Relaxed crystal structures

BaMg6Zn4 (P-6m2), relaxed in r2SCAN:
{"group": "P-6m2", "cell": {"a": 7.804, "c": 4.552}, "sites": [["Ba", "1a", 0, 0, 0], ["Mg", "3j", 0.5326, 0.4674, 0], ["Mg", "3k", 0.2047, 0.7953, 0.5], ["Zn", "1c", "1/3", "2/3", 0], ["Zn", "3k", 0.7839, 0.2161, 0.5]]}

MgZnGe (Pnma), relaxed in r2SCAN:
{"group": "Pnma", "cell": {"a": 6.913, "b": 4.058, "c": 7.538}, "sites": [["Mg", "4c", 0.0351, 0.25, 0.1711], ["Zn", "4c", 0.1307, 0.25, 0.5548], ["Ge", "4c", 0.2536, 0.25, 0.8716]]}

BaMg8Zn4 (I4/mmm), relaxed in r2SCAN:
{"group": "I4/mmm", "cell": {"a": 10.011, "c": 5.53}, "sites": [["Ba", "2a", 0, 0, 0], ["Mg", "8i", 0.3521, 0, 0], ["Mg", "8j", 0.2786, 0.5, 0], ["Zn", "8f", 0.25, 0.25, 0.25]]}

AcMg6Zn4 (P-6m2), relaxed in r2SCAN:
{"group": "P-6m2", "cell": {"a": 7.697, "c": 4.511}, "sites": [["Ac", "1a", 0, 0, 0], ["Mg", "3j", 0.5323, 0.4677, 0], ["Mg", "3k", 0.2039, 0.7961, 0.5], ["Zn", "1c", "1/3", "2/3", 0], ["Zn", "3k", 0.787, 0.213, 0.5]]}

Mg2CuZn (Cmcm), relaxed in r2SCAN:
{"group": "Cmcm", "cell": {"a": 8.124, "b": 6.636, "c": 4.902}, "sites": [["Mg", "8g", 0.1844, 0.3487, 0.25], ["Cu", "4c", 0, 0.6758, 0.25], ["Zn", "4a", 0, 0, 0]]}

AcMg3Zn2 (P6/mmm), relaxed in r2SCAN:
{"group": "P6/mmm", "cell": {"a": 10.337, "c": 4.607}, "sites": [["Ac", "1a", 0, 0, 0], ["Ac", "2d", "1/3", "2/3", 0.5], ["Mg", "3f", 0.5, 0, 0], ["Mg", "6k", 0.2951, 0, 0.5], ["Zn", "6l", 0.1887, 0.3774, 0]]}

AcMg3Zn2 (P6/mmm), relaxed in r2SCAN:
{"group": "P6/mmm", "cell": {"a": 5.992, "c": 4.554}, "sites": [["Ac", "1a", 0, 0, 0], ["Zn", "2c", "1/3", "2/3", 0], ["Mg", "3g", 0.5, 0, 0.5]]}
